Relaxed structures from a DFT study of Ga on Ir's site at the 1/2⟨110⟩ edge dislocation in Ir (Fm-3m)

They can include metastable forms and reference structures, such as a clean host or a free molecule. Learned potentials proposed many of the starting structures, and made any amorphous part.

The defect in the dipole's cell (GaIr743), relaxed in PBEsol with the first 502 atoms held:
744
Lattice="42.242 0 0 0.0701 26.5451 2.3458 0 0 9.383" pbc="T T T"
Ir 19.674 1.133 0.743
Ir 2.668 1.22 0.73
Ir 16.853 1.278 0.72
Ir 5.489 1.352 0.706
Ir 8.315 1.439 0.677
Ir 11.181 1.449 0.669
Ir 14.026 1.4 0.69
Ir 28.224 7.383 0.734
Ir 30.926 7.353 0.733
Ir 33.63 7.372 0.733
Ir 36.332 7.435 0.734
Ir 25.526 7.457 0.736
Ir 39.026 7.532 0.736
Ir 22.84 7.565 0.741
Ir 41.702 7.654 0.747
Ir 28.086 0.762 0.802
Ir 25.286 0.861 0.784
Ir 22.484 0.992 0.763
Ir 42.103 1.085 0.75
Ir 20.177 7.7 0.76
Ir 2.107 7.796 0.775
Ir 17.555 7.863 0.803
Ir 4.707 7.96 0.83
Ir 7.276 8.044 0.896
Ir 9.841 8.022 0.949
Ir 12.414 8.031 0.931
Ir 14.977 8.009 0.867
Ir 6.8 3.602 1.431
Ir 9.733 3.622 1.377
Ir 12.665 3.618 1.392
Ir 26.747 3.003 1.547
Ir 23.969 3.109 1.533
Ir 37.836 3.08 1.538
Ir 21.181 3.238 1.515
Ir 40.616 3.198 1.523
Ir 1.162 3.329 1.503
Ir 18.383 3.382 1.49
Ir 3.962 3.468 1.474
Ir 15.565 3.534 1.456
Ir 26.924 9.634 1.507
Ir 24.257 9.728 1.515
Ir 0.686 9.95 1.541
Ir 21.604 9.854 1.529
Ir 21.813 16.566 1.547
Ir 29.52 2.937 1.554
Ir 32.292 2.931 1.555
Ir 35.063 2.984 1.55
Ir 18.97 10.005 1.554
Ir 3.313 10.1 1.57
Ir 5.931 10.223 1.606
Ir 13.737 10.248 1.623
Ir 16.351 10.158 1.589
Ir 8.541 10.271 1.633
Ir 11.137 10.272 1.638
Ir 19.172 16.71 1.567
Ir 16.514 16.827 1.579
Ir 5.818 16.881 1.584
Ir 8.494 16.936 1.588
Ir 11.169 16.945 1.59
Ir 13.844 16.908 1.586
Ir 8.284 5.759 2.011
Ir 11.192 5.761 1.983
Ir 14.15 5.728 2.069
Ir 17.116 5.632 2.23
Ir 5.264 5.703 2.182
Ir 30.916 5.138 2.314
Ir 25.435 5.249 2.306
Ir 28.178 5.171 2.312
Ir 33.652 5.159 2.313
Ir 36.393 5.227 2.308
Ir 39.138 5.327 2.3
Ir 22.684 5.359 2.296
Ir 41.892 5.447 2.288
Ir 19.923 5.49 2.277
Ir 2.424 5.579 2.26
Ir 25.635 11.898 2.285
Ir 22.99 12.017 2.301
Ir 20.355 12.164 2.323
Ir 1.937 12.261 2.339
Ir 23.235 18.714 2.306
Ir 20.597 18.867 2.339
Ir 21.048 25.434 2.341
Ir 1.424 25.523 2.329
Ir 4.221 25.648 2.309
Ir 18.241 25.573 2.321
Ir 7.017 25.749 2.291
Ir 15.44 25.696 2.301
Ir 9.823 25.798 2.282
Ir 12.638 25.779 2.285
Ir 17.726 12.317 2.352
Ir 4.569 12.395 2.368
Ir 15.094 12.433 2.383
Ir 7.204 12.476 2.398
Ir 9.835 12.503 2.415
Ir 12.462 12.49 2.409
Ir 17.926 18.993 2.353
Ir 4.428 19.056 2.357
Ir 7.128 19.131 2.358
Ir 15.235 19.091 2.356
Ir 9.832 19.166 2.358
Ir 12.534 19.152 2.358
Ir 23.864 25.29 2.364
Ir 6.901 1.404 3.036
Ir 12.611 1.437 3.022
Ir 9.741 1.451 3.015
Ir 26.686 0.806 3.139
Ir 23.885 0.924 3.119
Ir 21.08 1.062 3.099
Ir 1.263 1.153 3.086
Ir 18.266 1.205 3.077
Ir 4.078 1.289 3.065
Ir 15.44 1.345 3.052
Ir 26.874 7.415 3.08
Ir 29.575 7.362 3.079
Ir 32.278 7.357 3.079
Ir 34.981 7.399 3.079
Ir 24.181 7.507 3.083
Ir 37.68 7.48 3.08
Ir 21.505 7.63 3.094
Ir 40.367 7.59 3.086
Ir 0.788 7.722 3.104
Ir 18.86 7.777 3.123
Ir 3.413 7.877 3.145
Ir 24.372 14.179 3.08
Ir 21.742 14.33 3.109
Ir 19.109 14.479 3.132
Ir 3.196 14.561 3.144
Ir 16.465 14.604 3.149
Ir 19.435 21.139 3.143
Ir 5.723 21.307 3.128
Ir 13.938 21.339 3.125
Ir 16.682 21.254 3.132
Ir 8.463 21.368 3.123
Ir 11.2 21.38 3.123
Ir 16.264 7.949 3.179
Ir 5.994 8.019 3.209
Ir 13.695 8.034 3.247
Ir 5.849 14.661 3.157
Ir 8.505 14.715 3.168
Ir 11.159 14.723 3.171
Ir 13.813 14.687 3.163
Ir 22.2 21.005 3.166
Ir 8.557 8.041 3.273
Ir 11.129 8.018 3.297
Ir 8.262 3.624 3.741
Ir 11.193 3.619 3.722
Ir 19.783 3.308 3.849
Ir 2.56 3.398 3.836
Ir 5.374 3.54 3.803
Ir 16.979 3.456 3.82
Ir 14.134 3.597 3.773
Ir 28.261 9.602 3.85
Ir 30.906 2.926 3.9
Ir 28.134 2.964 3.897
Ir 33.677 2.951 3.899
Ir 36.449 3.028 3.89
Ir 25.36 3.052 3.886
Ir 39.225 3.137 3.877
Ir 22.576 3.172 3.871
Ir 42.009 3.262 3.859
Ir 25.59 9.676 3.856
Ir 22.928 9.787 3.867
Ir 20.285 9.927 3.886
Ir 41.608 9.879 3.876
Ir 2.001 10.024 3.9
Ir 17.659 10.085 3.916
Ir 4.623 10.17 3.934
Ir 23.126 16.487 3.878
Ir 20.495 16.641 3.904
Ir 4.482 16.838 3.927
Ir 17.845 16.773 3.92
Ir 7.156 16.914 3.933
Ir 9.832 16.946 3.935
Ir 12.507 16.933 3.934
Ir 15.18 16.873 3.929
Ir 20.944 23.258 3.926
Ir 18.154 23.39 3.906
Ir 4.286 23.459 3.897
Ir 7.058 23.548 3.886
Ir 15.374 23.501 3.892
Ir 9.83 23.593 3.882
Ir 12.601 23.575 3.884
Ir 15.043 10.213 3.953
Ir 7.238 10.257 3.968
Ir 9.84 10.274 3.984
Ir 12.435 10.265 3.979
Ir 23.743 23.113 3.952
Ir 9.744 5.763 4.33
Ir 6.777 5.737 4.43
Ir 12.648 5.752 4.35
Ir 15.676 5.691 4.517
Ir 24.061 5.301 4.647
Ir 37.765 5.274 4.65
Ir 21.305 5.423 4.634
Ir 40.514 5.385 4.641
Ir 1.031 5.513 4.623
Ir 3.833 5.646 4.58
Ir 18.526 5.561 4.604
Ir 24.311 11.953 4.638
Ir 5.619 25.703 4.646
Ir 14.04 25.745 4.637
Ir 8.418 25.781 4.63
Ir 11.232 25.798 4.628
Ir 29.547 5.148 4.66
Ir 32.284 5.142 4.66
Ir 26.807 5.205 4.655
Ir 35.022 5.188 4.657
Ir 21.671 12.089 4.657
Ir 19.04 12.241 4.683
Ir 3.253 12.332 4.699
Ir 5.886 12.443 4.729
Ir 16.41 12.382 4.713
Ir 13.778 12.468 4.744
Ir 21.922 18.794 4.672
Ir 19.265 18.933 4.693
Ir 16.582 19.046 4.701
Ir 5.777 19.098 4.703
Ir 13.885 19.127 4.703
Ir 8.48 19.154 4.704
Ir 11.183 19.165 4.704
Ir 25.277 25.217 4.721
Ir 22.454 25.363 4.698
Ir 19.644 25.504 4.677
Ir 2.823 25.587 4.665
Ir 16.84 25.638 4.656
Ir 8.52 12.495 4.755
Ir 11.148 12.501 4.761
Ir 19.675 1.132 5.434
Ir 42.103 1.085 5.442
Ir 2.668 1.22 5.422
Ir 16.853 1.279 5.411
Ir 5.489 1.353 5.398
Ir 8.315 1.439 5.369
Ir 11.181 1.449 5.36
Ir 14.027 1.4 5.381
Ir 28.224 7.383 5.425
Ir 30.926 7.353 5.424
Ir 33.63 7.372 5.425
Ir 36.332 7.435 5.425
Ir 25.526 7.457 5.427
Ir 39.026 7.532 5.428
Ir 22.84 7.565 5.433
Ir 41.702 7.653 5.439
Ir 23.057 14.252 5.441
Ir 28.086 0.762 5.494
Ir 25.286 0.861 5.475
Ir 22.484 0.992 5.455
Ir 20.177 7.7 5.451
Ir 2.107 7.796 5.467
Ir 17.555 7.863 5.494
Ir 4.706 7.96 5.521
Ir 20.427 14.406 5.467
Ir 17.789 14.546 5.487
Ir 4.521 14.617 5.497
Ir 7.177 14.694 5.509
Ir 9.832 14.725 5.517
Ir 12.485 14.711 5.514
Ir 15.139 14.652 5.502
Ir 23.603 20.935 5.532
Ir 20.814 21.075 5.497
Ir 18.057 21.2 5.483
Ir 4.352 21.263 5.477
Ir 7.094 21.343 5.471
Ir 15.309 21.3 5.474
Ir 9.832 21.38 5.468
Ir 12.568 21.366 5.469
Ir 7.276 8.044 5.588
Ir 9.841 8.022 5.641
Ir 12.414 8.031 5.622
Ir 14.977 8.009 5.559
Ir 15.564 3.534 6.148
Ir 6.8 3.602 6.122
Ir 9.733 3.622 6.068
Ir 12.665 3.618 6.084
Ir 29.52 2.937 6.245
Ir 32.292 2.931 6.246
Ir 26.747 3.003 6.238
Ir 35.063 2.984 6.241
Ir 23.969 3.109 6.225
Ir 37.836 3.08 6.229
Ir 21.181 3.238 6.207
Ir 40.616 3.198 6.214
Ir 1.162 3.329 6.194
Ir 18.384 3.381 6.181
Ir 3.962 3.468 6.166
Ir 26.924 9.634 6.198
Ir 24.257 9.728 6.206
Ir 0.686 9.95 6.232
Ir 21.604 9.854 6.221
Ir 18.97 10.005 6.245
Ir 21.813 16.566 6.238
Ir 2.897 23.403 6.249
Ir 16.763 23.449 6.244
Ir 5.673 23.508 6.236
Ir 13.988 23.544 6.232
Ir 8.444 23.577 6.229
Ir 11.215 23.592 6.228
Ir 3.313 10.1 6.262
Ir 5.931 10.223 6.298
Ir 13.737 10.248 6.314
Ir 16.351 10.158 6.28
Ir 8.541 10.271 6.324
Ir 11.137 10.272 6.33
Ir 19.172 16.71 6.259
Ir 16.514 16.827 6.271
Ir 5.818 16.881 6.276
Ir 8.494 16.936 6.28
Ir 11.169 16.945 6.281
Ir 13.844 16.908 6.277
Ir 22.343 23.187 6.283
Ir 19.548 23.326 6.261
Ir 8.284 5.759 6.702
Ir 11.192 5.761 6.675
Ir 14.15 5.728 6.76
Ir 17.116 5.632 6.922
Ir 5.264 5.703 6.873
Ir 30.916 5.138 7.006
Ir 25.435 5.249 6.998
Ir 28.178 5.17 7.004
Ir 33.652 5.159 7.005
Ir 36.393 5.227 7
Ir 39.138 5.327 6.992
Ir 22.684 5.359 6.987
Ir 41.892 5.447 6.98
Ir 19.923 5.49 6.968
Ir 2.424 5.579 6.952
Ir 25.635 11.898 6.976
Ir 22.99 12.017 6.993
Ir 20.355 12.164 7.015
Ir 1.936 12.261 7.031
Ir 17.726 12.317 7.043
Ir 23.235 18.714 6.997
Ir 20.597 18.867 7.031
Ir 17.926 18.993 7.044
Ir 4.428 19.056 7.048
Ir 7.128 19.131 7.049
Ir 15.235 19.091 7.048
Ir 9.832 19.166 7.05
Ir 12.534 19.152 7.049
Ir 21.048 25.434 7.033
Ir 1.424 25.523 7.02
Ir 4.221 25.648 7.001
Ir 18.241 25.573 7.013
Ir 7.017 25.749 6.983
Ir 15.441 25.696 6.992
Ir 9.823 25.798 6.973
Ir 12.638 25.779 6.977
Ir 4.569 12.395 7.059
Ir 15.094 12.433 7.075
Ir 7.204 12.476 7.089
Ir 9.835 12.503 7.106
Ir 12.462 12.49 7.101
Ir 23.864 25.29 7.055
Ir 15.44 1.345 7.743
Ir 6.901 1.405 7.728
Ir 12.611 1.437 7.714
Ir 9.741 1.451 7.706
Ir 26.686 0.806 7.831
Ir 23.885 0.924 7.811
Ir 21.08 1.062 7.791
Ir 1.264 1.153 7.778
Ir 18.266 1.205 7.769
Ir 4.078 1.289 7.756
Ir 26.874 7.415 7.772
Ir 29.575 7.362 7.77
Ir 32.278 7.357 7.77
Ir 34.981 7.399 7.771
Ir 24.181 7.507 7.775
Ir 37.68 7.48 7.772
Ir 21.505 7.63 7.786
Ir 40.367 7.59 7.777
Ir 0.788 7.722 7.796
Ir 18.86 7.777 7.815
Ir 3.413 7.877 7.837
Ir 24.372 14.179 7.771
Ir 21.742 14.33 7.801
Ir 19.109 14.479 7.824
Ir 3.196 14.561 7.835
Ir 16.465 14.604 7.841
Ir 5.849 14.661 7.849
Ir 19.435 21.139 7.835
Ir 5.723 21.307 7.819
Ir 13.938 21.339 7.817
Ir 16.682 21.254 7.824
Ir 8.463 21.368 7.815
Ir 11.2 21.38 7.814
Ir 16.264 7.949 7.87
Ir 5.994 8.019 7.9
Ir 13.695 8.034 7.938
Ir 8.505 14.715 7.86
Ir 11.159 14.723 7.863
Ir 13.813 14.687 7.855
Ir 22.2 21.005 7.857
Ir 8.558 8.041 7.964
Ir 11.129 8.018 7.988
Ir 8.262 3.625 8.433
Ir 11.194 3.619 8.413
Ir 19.783 3.308 8.541
Ir 2.56 3.398 8.527
Ir 5.374 3.54 8.494
Ir 16.979 3.456 8.511
Ir 14.134 3.597 8.465
Ir 28.261 9.602 8.542
Ir 25.59 9.676 8.547
Ir 30.906 2.926 8.592
Ir 28.134 2.964 8.589
Ir 33.677 2.951 8.591
Ir 36.449 3.028 8.582
Ir 25.359 3.052 8.578
Ir 39.225 3.137 8.568
Ir 22.576 3.172 8.562
Ir 42.009 3.262 8.551
Ir 22.928 9.787 8.558
Ir 20.285 9.927 8.577
Ir 41.608 9.879 8.567
Ir 2.001 10.024 8.591
Ir 17.659 10.085 8.608
Ir 4.623 10.17 8.625
Ir 15.043 10.213 8.644
Ir 23.126 16.487 8.569
Ir 20.495 16.641 8.596
Ir 4.482 16.838 8.619
Ir 17.845 16.773 8.612
Ir 7.156 16.914 8.624
Ir 9.832 16.946 8.627
Ir 12.507 16.933 8.625
Ir 15.18 16.873 8.62
Ir 23.743 23.113 8.644
Ir 20.944 23.258 8.617
Ir 18.154 23.39 8.598
Ir 4.286 23.459 8.588
Ir 7.058 23.548 8.577
Ir 15.374 23.501 8.583
Ir 9.83 23.593 8.574
Ir 12.601 23.575 8.575
Ir 7.238 10.257 8.659
Ir 9.84 10.274 8.675
Ir 12.435 10.265 8.671
Ir 9.744 5.764 9.022
Ir 12.648 5.752 9.041
Ir 6.776 5.737 9.122
Ir 15.676 5.691 9.209
Ir 26.807 5.205 9.347
Ir 35.022 5.188 9.348
Ir 24.061 5.301 9.339
Ir 37.765 5.274 9.342
Ir 21.305 5.423 9.326
Ir 40.515 5.385 9.332
Ir 1.031 5.513 9.315
Ir 3.833 5.646 9.271
Ir 18.526 5.561 9.295
Ir 24.311 11.953 9.33
Ir 21.671 12.089 9.349
Ir 16.84 25.638 9.348
Ir 5.619 25.703 9.337
Ir 14.04 25.745 9.329
Ir 8.418 25.781 9.322
Ir 11.232 25.798 9.319
Ir 29.547 5.148 9.351
Ir 32.284 5.142 9.352
Ir 19.04 12.241 9.374
Ir 3.253 12.332 9.39
Ir 5.886 12.443 9.421
Ir 16.41 12.382 9.404
Ir 8.52 12.495 9.446
Ir 13.777 12.468 9.436
Ir 21.922 18.794 9.363
Ir 19.265 18.933 9.385
Ir 16.582 19.046 9.392
Ir 5.777 19.098 9.395
Ir 13.885 19.127 9.395
Ir 8.48 19.154 9.395
Ir 11.183 19.165 9.395
Ir 25.277 25.217 9.413
Ir 22.454 25.363 9.389
Ir 19.644 25.504 9.369
Ir 2.823 25.587 9.356
Ir 11.148 12.501 9.452
Ir 23.057 14.252 10.132
Ir 20.427 14.406 10.159
Ir 17.789 14.546 10.179
Ir 4.521 14.617 10.188
Ir 7.177 14.694 10.201
Ir 9.832 14.725 10.209
Ir 12.485 14.711 10.206
Ir 15.139 14.652 10.194
Ir 23.603 20.935 10.224
Ir 20.814 21.075 10.189
Ir 18.057 21.2 10.175
Ir 4.352 21.263 10.168
Ir 7.094 21.343 10.162
Ir 15.309 21.3 10.166
Ir 9.832 21.38 10.16
Ir 12.568 21.366 10.161
Ir 2.897 23.403 10.941
Ir 16.763 23.449 10.936
Ir 5.673 23.508 10.928
Ir 13.988 23.544 10.924
Ir 8.444 23.577 10.92
Ir 11.215 23.592 10.92
Ir 22.343 23.187 10.975
Ir 19.548 23.326 10.952
Ir 30.898 0.719 0.809
Ir 33.708 0.747 0.805
Ir 36.506 0.832 0.788
Ir 39.299 0.951 0.768
Ir 29.667 16.259 1.449
Ir 32.27 16.261 1.448
Ir 29.598 9.582 1.502
Ir 32.273 9.575 1.501
Ir 34.949 9.615 1.504
Ir 37.622 9.696 1.511
Ir 40.284 9.811 1.522
Ir 27.057 16.294 1.476
Ir 34.865 16.265 1.483
Ir 24.439 16.41 1.513
Ir 37.472 16.367 1.509
Ir 40.096 16.522 1.543
Ir 0.492 16.664 1.566
Ir 3.148 16.787 1.578
Ir 30.979 18.51 2.124
Ir 33.565 18.499 2.132
Ir 25.828 18.547 2.244
Ir 28.397 18.484 2.173
Ir 28.289 11.825 2.271
Ir 30.943 11.797 2.263
Ir 33.596 11.808 2.268
Ir 36.254 11.866 2.281
Ir 38.905 11.977 2.296
Ir 41.545 12.114 2.316
Ir 36.128 18.478 2.299
Ir 38.684 18.67 2.311
Ir 41.315 18.821 2.346
Ir 40.861 25.389 2.347
Ir 1.74 18.95 2.355
Ir 29.516 25.082 2.419
Ir 32.393 25.07 2.417
Ir 35.224 25.127 2.397
Ir 26.689 25.155 2.389
Ir 38.041 25.243 2.364
Ir 29.638 14.028 3.023
Ir 32.266 14.023 3.022
Ir 34.896 14.041 3.05
Ir 27.006 14.074 3.047
Ir 35.107 0.783 3.143
Ir 37.902 0.889 3.124
Ir 40.699 1.018 3.105
Ir 37.53 14.139 3.075
Ir 40.163 14.282 3.104
Ir 0.555 14.429 3.126
Ir 0.226 21.095 3.148
Ir 2.978 21.212 3.136
Ir 29.488 0.735 3.153
Ir 32.304 0.728 3.154
Ir 36.866 20.826 3.239
Ir 25.016 20.865 3.219
Ir 39.701 20.961 3.172
Ir 28.019 20.782 3.392
Ir 30.934 20.762 3.445
Ir 33.869 20.768 3.404
Ir 30.935 9.574 3.846
Ir 33.611 9.589 3.849
Ir 25.746 16.342 3.84
Ir 28.361 16.266 3.806
Ir 30.961 16.251 3.793
Ir 33.556 16.255 3.807
Ir 36.168 16.298 3.848
Ir 36.286 9.65 3.854
Ir 38.955 9.751 3.861
Ir 38.787 16.439 3.876
Ir 41.414 16.594 3.903
Ir 1.819 16.728 3.919
Ir 40.961 23.213 3.931
Ir 1.507 23.343 3.912
Ir 32.406 22.899 4.047
Ir 35.333 22.931 3.998
Ir 26.57 22.961 3.987
Ir 38.165 23.071 3.959
Ir 29.48 22.905 4.053
Ir 29.675 18.498 4.481
Ir 32.252 18.503 4.463
Ir 34.819 18.477 4.546
Ir 29.616 11.804 4.612
Ir 32.268 11.796 4.61
Ir 34.925 11.84 4.617
Ir 26.963 11.856 4.623
Ir 37.581 11.916 4.635
Ir 27.113 18.499 4.553
Ir 24.537 18.626 4.623
Ir 37.39 18.581 4.626
Ir 40.226 12.043 4.652
Ir 0.62 12.188 4.673
Ir 39.994 18.748 4.678
Ir 0.402 18.889 4.695
Ir 3.081 19.006 4.702
Ir 36.637 25.183 4.725
Ir 39.456 25.32 4.703
Ir 42.264 25.457 4.684
Ir 28.101 25.107 4.752
Ir 30.956 25.072 4.767
Ir 33.812 25.086 4.758
Ir 28.322 14.044 5.379
Ir 30.951 14.022 5.364
Ir 33.578 14.029 5.379
Ir 25.688 14.119 5.409
Ir 36.216 14.085 5.411
Ir 38.848 14.21 5.435
Ir 30.894 0.724 5.501
Ir 33.708 0.748 5.496
Ir 36.504 0.832 5.479
Ir 39.3 0.952 5.46
Ir 41.479 14.358 5.462
Ir 1.874 14.498 5.481
Ir 38.295 20.893 5.542
Ir 41.088 21.03 5.503
Ir 1.602 21.155 5.488
Ir 26.483 20.814 5.639
Ir 35.349 20.791 5.686
Ir 29.501 20.764 5.787
Ir 32.389 20.763 5.774
Ir 32.254 16.243 6.148
Ir 29.661 16.256 6.144
Ir 29.599 9.585 6.194
Ir 32.272 9.576 6.192
Ir 34.949 9.617 6.195
Ir 37.623 9.696 6.203
Ir 40.283 9.814 6.214
Ir 27.054 16.294 6.167
Ir 34.858 16.273 6.17
Ir 24.437 16.409 6.205
Ir 37.474 16.368 6.21
Ir 40.093 16.522 6.241
Ir 0.491 16.664 6.258
Ir 3.148 16.788 6.27
Ir 25.15 23.038 6.313
Ir 36.746 22.992 6.322
Ir 39.562 23.143 6.288
Ir 0.114 23.28 6.267
Ir 28.007 22.912 6.366
Ir 30.947 22.908 6.403
Ir 33.869 22.906 6.38
Ir 30.967 18.508 6.806
Ir 33.524 18.482 6.805
Ir 25.826 18.548 6.935
Ir 28.393 18.487 6.862
Ir 36.078 18.507 6.928
Ir 28.29 11.826 6.963
Ir 30.946 11.804 6.957
Ir 33.598 11.807 6.959
Ir 36.252 11.863 6.974
Ir 38.902 11.986 6.99
Ir 41.544 12.115 7.007
Ir 38.661 18.673 7.003
Ir 41.309 18.821 7.03
Ir 1.736 18.95 7.046
Ir 40.861 25.389 7.039
Ir 29.52 25.08 7.107
Ir 32.39 25.078 7.112
Ir 35.227 25.126 7.087
Ir 26.688 25.155 7.081
Ir 38.045 25.248 7.06
Ir 29.637 14.03 7.716
Ir 32.264 14.018 7.715
Ir 27.006 14.076 7.738
Ir 34.896 14.054 7.737
Ir 29.487 0.737 7.846
Ir 32.305 0.726 7.845
Ir 35.107 0.783 7.835
Ir 37.901 0.889 7.815
Ir 40.701 1.018 7.797
Ir 37.533 14.133 7.765
Ir 40.162 14.286 7.796
Ir 0.554 14.43 7.817
Ir 0.223 21.094 7.84
Ir 2.978 21.212 7.827
Ir 36.886 20.821 7.917
Ir 25.015 20.866 7.911
Ir 39.697 20.96 7.866
Ir 28.014 20.784 8.081
Ir 30.957 20.759 8.139
Ir 33.787 20.778 8.098
Ir 30.935 9.574 8.538
Ir 33.611 9.59 8.54
Ir 36.286 9.65 8.545
Ir 25.748 16.344 8.532
Ir 28.362 16.265 8.497
Ir 30.966 16.258 8.485
Ir 33.565 16.254 8.498
Ir 36.164 16.287 8.534
Ir 38.955 9.75 8.552
Ir 38.776 16.452 8.569
Ir 41.411 16.594 8.594
Ir 1.817 16.73 8.611
Ir 40.959 23.212 8.623
Ir 1.506 23.342 8.603
Ir 29.491 22.903 8.739
Ir 35.323 22.912 8.69
Ir 26.567 22.962 8.679
Ir 38.157 23.071 8.653
Ir 32.377 22.921 8.759
Ir 27.127 18.5 9.242
Ir 29.692 18.496 9.174
Ir 32.291 18.513 9.166
Ga 34.812 18.539 9.203
Ir 29.617 11.805 9.304
Ir 32.27 11.796 9.303
Ir 34.926 11.838 9.311
Ir 26.963 11.856 9.315
Ir 37.581 11.915 9.328
Ir 40.227 12.042 9.343
Ir 24.54 18.627 9.314
Ir 37.327 18.592 9.334
Ir 0.62 12.187 9.364
Ir 39.974 18.751 9.367
Ir 0.383 18.889 9.388
Ir 3.076 19.006 9.394
Ir 28.102 25.106 9.442
Ir 33.818 25.088 9.446
Ir 36.633 25.181 9.415
Ir 39.457 25.32 9.395
Ir 42.264 25.456 9.375
Ir 30.948 25.08 9.464
Ir 28.324 14.047 10.071
Ir 30.954 14.024 10.057
Ir 33.58 14.029 10.069
Ir 25.689 14.12 10.101
Ir 36.213 14.088 10.097
Ir 38.846 14.209 10.125
Ir 41.478 14.357 10.153
Ir 1.874 14.498 10.173
Ir 38.296 20.893 10.236
Ir 41.085 21.03 10.194
Ir 1.603 21.154 10.178
Ir 26.486 20.814 10.331
Ir 35.398 20.755 10.355
Ir 29.492 20.762 10.47
Ir 32.383 20.769 10.482
Ir 25.151 23.037 11.005
Ir 36.746 22.993 11.012
Ir 39.564 23.142 10.981
Ir 0.114 23.279 10.959
Ir 28.011 22.913 11.054
Ir 30.928 22.907 11.102
Ir 33.891 22.893 11.058
